Relaxed structures: amorphous Zr50Ti33Si17 oxide

A learned potential made each cell by melting and quenching, and DFT then relaxed it at 0 K.

A cell of the glass, with its volume free (O68Si6Ti11Zr17), relaxed in r2SCAN+rVV10:
102
Lattice="10.6713 0 0 0 10.6713 0 0 0 10.6713" pbc="T T T"
O 10.596 7.549 0.098
Zr 3.075 1.282 0.23
Zr 6.348 0.234 0.258
O 9.368 2.689 0.333
O 6.862 4.227 0.39
O 1.655 2.658 0.628
O 4.391 10.008 0.552
O 2.298 5.54 0.74
Ti 8.754 8.256 0.7
Zr 9.018 4.762 0.876
Zr 5.099 3.763 1.086
O 5.081 1.689 1.162
O 7.436 9.433 1.18
Zr 1.137 8.729 1.299
O 5.417 7.795 1.35
O 8.166 6.665 1.464
Si 8.975 2.17 1.843
O 2.973 8.209 1.83
Si 4.356 8.976 1.812
O 9.825 9.27 1.84
O 7.823 1.007 1.969
O 0.057 4.704 1.989
Si 1.418 5.513 2.121
O 2.556 0.72 2.228
O 10.316 1.416 2.397
O 8.423 3.546 2.454
O 5.076 5.214 2.591
O 0.825 7.006 2.565
O 3.763 3.153 2.836
Zr 6.582 6.69 2.928
O 4.788 9.822 3.136
Zr 8.422 10.039 3.211
O 1.135 9.457 3.27
Ti 0.874 0.575 3.441
O 2.426 5.253 3.408
O 7.113 8.559 3.52
Zr 4.03 1.149 3.57
Si 3.901 4.587 3.604
O 5.81 2.113 3.959
O 7.943 6.006 4.251
Ti 0.432 7.688 4.284
O 5.202 7.112 4.379
O 10.127 0.232 4.645
O 9.516 8.491 4.641
O 2.172 1.3 4.682
O 7.303 10.659 4.862
O 4.477 4.578 5.092
Zr 5.681 9.075 5.072
O 0.011 6.182 5.22
O 4.418 0.121 5.387
Ti 6.753 1.685 5.356
O 1.295 8.54 5.703
O 8.082 2.889 5.77
Ti 8.493 6.439 5.882
O 1.089 3.189 5.996
Si 1.859 1.799 6.24
O 6.973 7.748 6.167
Zr 5.002 6.149 6.282
Zr 10.252 9.676 6.333
O 2.825 6.096 6.49
O 4.314 8.106 6.481
Zr 1.079 5.033 6.655
O 7.103 5.329 6.74
O 0.903 0.637 6.909
O 5.734 1.924 6.87
O 3.311 2.005 6.968
O 6.015 9.982 7.095
O 9.592 5.113 7.182
O 9.211 7.771 7.184
Ti 4.481 0.288 7.31
Ti 8.202 3.805 7.283
Zr 2.453 8.023 7.367
O 8.746 10.5 7.537
O 4.578 4.807 8.036
Zr 7.31 8.707 7.986
O 3.046 9.977 7.955
O 0.609 9.002 8.128
O 9.271 2.506 8.21
Ti 4.804 2.885 8.198
O 1.206 6.5 8.284
O 6.67 3.487 8.522
O 1.725 4.061 8.484
O 6.059 7.013 8.582
Si 8.94 0.981 8.706
Ti 1.311 10.566 8.87
Zr 9.976 6.748 8.964
O 4.749 1.184 9.104
O 2.046 1.554 9.128
Ti 6.453 5.192 9.312
O 3.399 7.455 9.269
O 10.328 0.672 9.502
Zr 2.924 5.346 9.516
O 8.165 5.709 9.487
O 7.62 0.891 9.6
O 8.597 8.345 9.56
O 6.064 9.226 9.604
Zr 0.463 2.885 9.789
O 10.401 4.853 9.972
Ti 5.048 7.71 10.046
O 3.982 3.414 10.083
O 4.975 5.762 10.455
O 1.816 10.109 10.589

A cell of the glass, with its volume free (O68Si6Ti11Zr17), relaxed in r2SCAN+rVV10:
102
Lattice="10.8077 0 0 0 10.8077 0 0 0 10.8077" pbc="T T T"
O 5.203 0.807 0.095
O 5.461 9.021 0.126
O 5.207 6.193 0.246
Zr 1.115 0.415 0.339
Ti 3.934 2.203 0.54
Si 1.369 3.866 0.602
O 0.628 2.426 0.738
O 7.796 0.811 0.971
Zr 7.037 2.729 0.965
O 0.742 9.306 1.051
O 9.066 3.32 1.158
O 2.865 3.697 1.208
Zr 1.397 7.424 1.223
O 3.306 8.262 1.178
O 3.003 0.575 1.285
O 0.592 5.057 1.474
Zr 9.199 5.57 1.53
O 8.019 7.369 1.535
O 10.292 0.389 1.726
Zr 9.413 9.078 1.748
Zr 4.606 9.96 1.855
Zr 6.266 6.515 2.017
O 5.147 2.683 2.099
O 7.224 4.645 2.05
Ti 9.946 2.102 2.195
O 10.369 7.299 2.231
O 5.337 8.104 2.809
O 5.969 0.103 2.927
O 4.578 5.59 2.987
O 2.037 6.649 3.09
O 0.482 2.689 3.245
O 8.433 9.986 3.203
O 8.066 1.926 3.276
O 9.563 4.714 3.405
Ti 4.452 3.645 3.512
Ti 3.787 7.191 3.539
O 3.287 9.219 3.471
Si 7.419 0.385 3.637
Zr 0.82 4.875 3.679
O 1.574 0.303 4.035
O 7.211 6.308 3.982
O 2.628 3.992 4.058
Zr 7.804 4.173 4.341
O 3.964 1.921 4.49
O 5.853 3.831 4.578
Si 2.504 9.964 4.652
Zr 1.831 2.126 4.832
O 7.215 0.275 5.271
O 0.335 6.11 5.257
O 3.672 6.919 5.309
O 0.521 3.582 5.448
Si 7.602 6.891 5.437
O 1.727 8.903 5.65
O 8.189 8.362 5.679
O 3.578 10.506 5.786
O 8.557 3.206 5.943
O 8.562 5.645 5.882
Zr 1.889 6.917 6.146
Ti 4.413 1.471 6.276
O 6.277 6.732 6.383
O 1.145 0.488 6.685
O 2.937 2.515 6.664
Zr 10.208 4.608 6.679
Zr 7.916 10.015 6.804
O 5.863 2.241 6.99
O 9.072 0.973 7.301
O 1.417 5.27 7.497
Zr 2.443 9.905 7.617
Zr 7.694 2.551 7.704
O 6.197 9.033 7.669
Si 6.224 7.419 7.827
O 0.389 2.699 7.947
O 4.061 0.473 7.989
Ti 10.806 0.967 8.016
O 1.648 7.805 7.972
O 9.555 9.221 7.984
O 9.074 4.034 8.3
O 9.892 6.263 8.293
Zr 2.293 3.408 8.382
O 6.855 4.752 8.539
O 3.915 4.537 8.557
O 7.677 7.108 8.632
O 7.178 0.167 8.66
O 5.026 6.881 8.729
Si 8.395 5.443 8.862
Ti 1.066 6.378 9.087
O 3.678 9.047 9.124
O 1.363 10.663 9.137
Ti 9.314 8.079 9.263
Zr 5.294 10.396 9.297
Ti 5.296 4.958 9.539
O 7.711 2.334 9.805
O 10.128 0.849 9.876
O 2.773 2.167 9.901
O 1.217 4.494 9.905
Ti 8.375 0.569 10.127
O 2.451 6.701 10.301
O 10.797 7.368 10.288
O 8.598 5.538 10.449
Ti 4.133 7.714 10.377
O 5.401 3.425 10.561
O 8.782 9.312 10.571

A cell of the glass, with its volume free (O66Si5Ti11Zr17), relaxed in r2SCAN+rVV10:
99
Lattice="10.7997 0 0 0 10.7997 0 0 0 10.7997" pbc="T T T"
Ti 6.575 10.581 0.041
O 8.005 5.25 0.071
Zr 2.962 10.132 0.083
O 2.946 3.591 0.321
Ti 5.801 5.829 0.56
Ti 2.539 7.2 0.58
O 4.714 0.379 0.745
O 9.487 7.643 0.711
O 5.846 3.935 0.774
O 4.033 6.097 1.071
O 10.368 10.659 1.103
O 1.735 8.677 1.311
Ti 8.422 6.371 1.441
O 6.737 7.052 1.488
O 2.145 0.628 1.561
O 6.888 9.944 1.688
O 8.024 2.416 1.981
Si 0.614 0.571 2.083
Zr 3.159 4.381 2.091
O 4.258 2.47 2.212
O 1.673 6.07 2.158
O 3.788 9.533 2.249
O 0.028 2.051 2.436
Ti 4.296 0.636 2.69
O 7.66 4.831 2.681
O 9.73 6.064 2.865
Zr 6.197 3.284 2.95
Ti 9.245 2.043 3.243
Si 0.471 6.513 3.174
Ti 2.281 9.356 3.29
O 5.975 1.144 3.375
O 4.793 4.743 3.367
Ti 7.096 10.268 3.416
O 0.489 8.087 3.516
O 0.675 10.512 3.507
O 2.15 3.691 3.662
O 8.065 8.737 3.714
O 8.817 0.394 3.894
O 3.26 0.19 4.133
Zr 8.387 5.363 4.508
O 5.749 9.618 4.513
O 9.512 3.278 4.614
O 0.657 5.69 4.559
Zr 9.863 9.299 4.581
O 6.711 6.394 4.666
O 2.828 8.468 4.813
O 6.754 3.665 4.865
Si 1.778 4.575 4.928
Zr 5.09 5.168 5.413
O 2.982 5.566 5.417
O 9.06 7.301 5.398
Zr 6.878 8.189 5.606
O 1.028 3.581 5.994
Zr 4.107 10.341 5.998
Si 10.197 3.605 6.089
O 4.82 7.224 6.136
O 0.235 9.044 6.195
O 8.342 9.631 6.156
O 4.326 3.568 6.345
O 9.568 5.06 6.291
Ti 2.947 7.367 6.316
O 2.314 0.365 6.71
O 4.704 1.201 6.806
O 6.503 5.018 7.001
O 5.775 9.489 7.004
O 9.661 2.639 7.222
O 1.277 6.598 7.212
Zr 10.082 7.104 7.159
Zr 6.079 2.89 7.326
O 3.228 8.874 7.425
O 7.219 1.229 7.623
O 7.062 7.538 7.692
Zr 2.984 2.123 7.774
Zr 0.875 10.191 7.803
Zr 7.644 10.216 7.963
O 3.681 6.375 8.137
O 9.743 0.222 8.157
O 0.954 1.534 8.379
O 2.146 3.908 8.356
Zr 5.052 8.013 8.417
Si 10.162 1.774 8.498
Ti 7.365 5.684 8.534
Ti 2.136 5.626 8.606
O 9.095 6.059 8.562
O 10.173 8.544 8.573
O 4.726 2.955 8.821
O 7.273 3.769 8.902
O 3.271 0.981 9.547
O 5.834 9.648 9.466
O 5.891 6.406 9.639
O 1.23 9.838 9.766
O 9.57 2.36 9.875
O 8.239 10.086 10.059
O 1.525 6.369 10.177
O 3.652 8.285 10.28
O 6.614 1.605 10.513
Zr 10.057 9.231 10.511
Zr 4.428 2.322 10.702
Zr 7.928 3.148 10.679

A cell of the glass, with its volume free (O66Si6Ti11Zr16), relaxed in r2SCAN+rVV10:
99
Lattice="10.6033 0 0 0 10.6033 0 0 0 10.6033" pbc="T T T"
O 4.669 6.924 0.035
O 6.152 9.201 0.01
O 9.271 1.361 0.062
O 2.427 2.536 0.297
Zr 0.118 8.976 0.372
O 1.539 7.464 0.625
Zr 3.058 0.485 0.719
O 8.676 9.082 0.689
O 3.522 9.079 0.881
Ti 6.062 2.744 1.051
O 0.043 3.474 1.146
O 5.251 4.375 1.16
O 9.365 5.712 1.166
Zr 6.509 7.64 1.209
Si 9.505 2.338 1.284
Ti 1.817 3.91 1.278
O 4.631 1.581 1.494
O 8.137 3.3 1.559
Ti 3.129 7.194 1.591
O 7.461 0.531 1.736
O 2.868 5.414 1.897
Si 8.472 4.827 2.196
O 7.13 5.694 2.417
O 0.019 9.249 2.412
Ti 8.563 9.982 2.418
O 9.952 1.408 2.568
O 4.892 7.119 2.551
O 2.31 0.484 2.696
O 7.416 8.43 2.835
O 1.979 3.186 3.019
O 5.928 2.949 3.13
O 2.616 7.989 3.232
Zr 5.335 5.043 3.274
O 4.884 10.002 3.35
Zr 4.418 1.273 3.564
Ti 0.93 1.566 3.604
O 9.082 4.404 3.628
Ti 1.259 9.159 3.92
O 8.566 9.977 4.241
Zr 4.435 8.353 4.33
O 0.48 0.124 4.674
O 3.827 4.829 4.763
O 5.887 6.891 4.789
O 0.568 5.354 4.854
Zr 7.698 8.151 4.914
O 2.843 1.753 4.99
O 0.375 2.647 4.989
Si 9.563 5.181 5.013
O 8.843 6.6 5.019
O 5.6 1.347 5.149
Zr 1.976 4.011 5.066
O 6.299 4.553 5.105
Zr 6.982 2.667 5.274
O 0.681 8.256 5.296
O 2.906 9.617 5.3
O 8.634 1.579 5.758
O 6.056 9.124 5.756
Ti 9.403 10.49 5.833
O 3.654 7.249 6.07
O 9.025 4.252 6.261
Zr 5.048 5.686 6.391
Ti 2.999 0.575 6.466
O 8.618 9.059 6.532
Zr 2.073 8.145 6.882
Zr 10.256 2.652 7.028
O 1.455 3.822 7.043
O 4.621 0.002 7.124
O 10.454 0.608 7.18
O 6.411 2.885 7.245
Si 5.865 9.541 7.292
O 3.443 2.034 7.552
O 0.969 6.667 7.65
O 1.88 10.181 7.704
O 6.439 5.531 7.875
O 3.859 5.105 8.03
O 5.333 8.312 8.183
O 6.853 10.534 8.153
O 8.767 2.575 8.336
Ti 7.832 4.087 8.336
Zr 5.345 1.624 8.433
Si 0.633 0.305 8.705
O 0.926 1.96 8.755
Zr 2.522 3.379 8.803
O 2.707 7.939 8.94
O 9.226 5.094 9.064
O 9.926 9.977 9.215
Ti 1.406 6.636 9.378
O 4.496 3.194 9.548
O 4.155 0.068 9.617
Zr 5.276 5.166 9.597
Ti 4.414 8.822 9.805
O 6.914 3.958 9.889
O 10.149 7.287 9.859
O 1.822 4.947 10.022
Zr 7.852 0.018 10.083
O 6.463 1.524 10.182
Si 9.002 6.173 10.222
O 7.449 6.649 10.325
O 1.374 10.501 10.257

A cell of the glass, with its volume free (O68Si6Ti11Zr17), relaxed in r2SCAN+rVV10:
102
Lattice="10.7086 0 0 0 10.7086 0 0 0 10.7086" pbc="T T T"
O 9.902 5.643 0.285
O 4.754 0.726 0.357
Zr 2.758 1.39 0.431
O 7.106 7.187 0.454
Ti 6.079 2.95 0.569
Ti 0.455 4.392 0.553
Si 7.496 8.751 0.612
Si 1.1 9.028 0.637
O 5.898 4.73 0.67
Zr 3.601 4.863 0.678
O 7.978 3.128 0.758
O 4.135 2.957 1.303
O 2.257 8.28 1.443
O 4.319 6.684 1.456
O 10.658 9.457 1.668
O 10.368 3.334 1.914
O 1.941 4.586 1.944
O 1.52 1.096 2.03
O 7.29 9.246 2.132
Zr 5.704 0.002 2.209
Si 3.571 7.874 2.249
Zr 6.452 6.056 2.285
O 4.554 9.128 2.307
O 6.387 2.082 2.371
O 9.135 0.828 2.592
Zr 8.519 2.785 2.824
O 4.033 0.893 2.995
O 7.761 4.705 3.03
O 4.988 4.854 3.106
Ti 10.446 10.504 3.134
O 10.618 5.757 3.186
O 8.278 7.116 3.156
Zr 4.675 2.985 3.417
Zr 0.922 3.863 3.522
Ti 2.293 0.998 3.702
O 3.097 7.423 3.779
O 5.979 7.367 3.937
Ti 7.692 8.7 3.934
O 1.645 9.955 3.909
O 2.729 2.876 3.977
Ti 9.195 5.762 4.123
O 9.458 9.284 4.241
O 6.563 10.419 4.189
O 0.434 1.609 4.354
O 9.705 3.813 4.478
O 7.974 2.124 4.832
O 1.802 5.177 4.918
Si 2.947 6.319 4.987
O 5.263 2.139 5.199
O 3.079 0.631 5.588
O 4.341 5.76 5.563
Zr 2.588 9.217 5.583
O 10.046 6.655 5.747
O 7.383 5.727 5.772
Ti 5.972 7.14 5.752
O 7.446 8.484 5.777
Zr 7.005 0.72 5.881
Zr 9.883 2.167 5.94
O 2.192 7.224 6.136
O 4.628 8.511 6.089
O 9.003 0.242 6.175
Si 4.12 1.685 6.294
O 0.782 9.484 6.432
Zr 9.523 8.857 6.512
Ti 0.703 5.663 6.616
O 0.169 3.947 6.75
O 3.372 2.932 6.989
Ti 7.506 4.513 7.133
O 5.155 0.818 7.215
O 5.916 3.849 7.265
O 8.443 2.866 7.394
O 0.606 1.544 7.483
O 2.963 9.591 7.627
Zr 4.267 4.918 7.663
O 2.188 5.001 7.742
O 5.416 6.672 7.675
O 8.599 7.836 7.996
Ti 4.246 8.197 8.004
O 7.335 0.002 8.096
Zr 1.331 10.532 8.307
Zr 1.65 3.1 8.411
O 0.225 6.46 8.356
O 10.118 9.808 8.396
O 8.042 5.044 8.848
O 2.932 7.253 8.891
O 2.735 1.304 9.027
Zr 5.583 0.371 9.185
O 5.111 9.132 9.182
Ti 8.642 10.289 9.328
Si 1.472 6.788 9.388
Zr 8.649 2.978 9.543
O 10.555 3.593 9.53
O 4.099 4.342 9.516
O 6.48 2.277 9.615
Zr 8.944 6.768 9.601
O 9.264 1.106 9.914
O 0.662 7.991 10.166
O 1.806 5.647 10.467
O 8.914 8.734 10.536
O 1.644 10.303 10.47
O 1.947 3.123 10.557
O 6.932 10.155 10.655

A cell of the glass, with its volume free (O66Si5Ti11Zr17), relaxed in r2SCAN+rVV10:
99
Lattice="10.6694 0 0 0 10.6694 0 0 0 10.6694" pbc="T T T"
Zr 2.536 9.728 0.095
Zr 8.078 2.647 0.402
O 3.581 7.733 0.358
O 1.954 5.589 0.574
O 5.374 5.049 0.702
O 5.992 2.426 0.814
Si 4.748 3.553 0.804
O 9.975 8.096 0.918
Zr 0.276 1.419 1.047
O 8.93 1.015 1.229
O 2.254 0.851 1.443
O 0.874 3.448 1.423
O 1.811 8.627 1.802
Ti 7.131 5.15 1.867
O 3.742 3.443 2.055
O 8.252 3.689 2.244
Si 0.281 8.15 2.184
O 8.076 6.515 2.417
O 5.686 7.559 2.543
O 7.77 9.494 2.546
O 4.665 0.612 2.616
Zr 3.764 7.607 2.576
Zr 1.627 4.799 2.73
Ti 3.171 1.688 2.887
O 10.58 1.461 2.999
O 0.486 6.695 2.955
O 10.497 9.322 3.228
Ti 7.304 8 3.327
O 6.201 4.501 3.427
O 3.329 5.797 3.411
Zr 8.894 0.264 3.452
O 7.124 1.526 3.554
Si 5.596 1.116 3.868
O 2.336 3.304 3.944
O 3.296 8.85 3.937
O 2.199 0.893 4.248
O 0.203 4.452 4.169
O 4.644 2.364 4.306
Ti 7.774 3.498 4.445
Zr 4.428 4.349 4.51
Zr 1.559 9.603 4.621
Zr 0.59 2.327 4.752
O 8.638 7.446 4.77
Zr 10.223 6.264 4.939
O 5.41 0.114 5.115
O 9.115 2.381 5.085
O 6.266 8.129 5.06
O 8.144 10.029 5.084
O 8.405 5.06 5.272
O 10.591 0.196 5.356
O 0.756 7.871 5.517
O 5.528 5.67 5.71
O 6.752 3.1 5.895
Ti 6.477 9.687 6.046
Zr 7.247 6.645 6.212
O 3.242 7.135 6.401
O 3.596 4.305 6.471
O 2.293 9.731 6.494
O 1.079 2.883 6.577
Zr 9.369 10.038 6.817
O 10.45 6.071 7.06
O 7.518 0.361 7.189
Ti 4.364 6.041 7.21
O 7.796 8.479 7.186
Zr 7.955 2.286 7.307
Zr 1.681 7.841 7.492
O 5.347 9.582 7.591
O 9.819 1.119 7.811
O 9.537 3.637 7.813
Zr 3.569 10.614 7.777
O 5.828 6.987 7.918
O 4.812 1.694 8.004
O 10.617 8.902 7.979
Ti 0.505 2.3 8.141
Si 9.54 5.232 8.123
O 7.961 5.677 8.082
Zr 3.523 3.271 8.223
O 2.159 1.44 8.32
O 5.085 4.675 8.604
O 2.919 6.279 8.751
O 2.797 9.105 8.808
O 1.593 3.819 9.02
Zr 6.727 8.797 9.025
O 7.21 2.355 9.193
Ti 6.457 5.626 9.522
O 8.611 9.338 9.496
O 10.14 5.494 9.628
Ti 5.496 1.341 9.824
O 1.2 7.713 9.852
Ti 10.236 8.876 9.926
O 3.946 0.245 9.999
O 6.408 10.547 10.055
O 10.178 2.69 10.196
O 3.981 2.95 10.19
Si 2.495 6.782 10.233
O 6.602 7.232 10.288
Ti 0.625 4.332 10.398
O 0.58 10.386 10.445
O 7.694 4.684 10.649
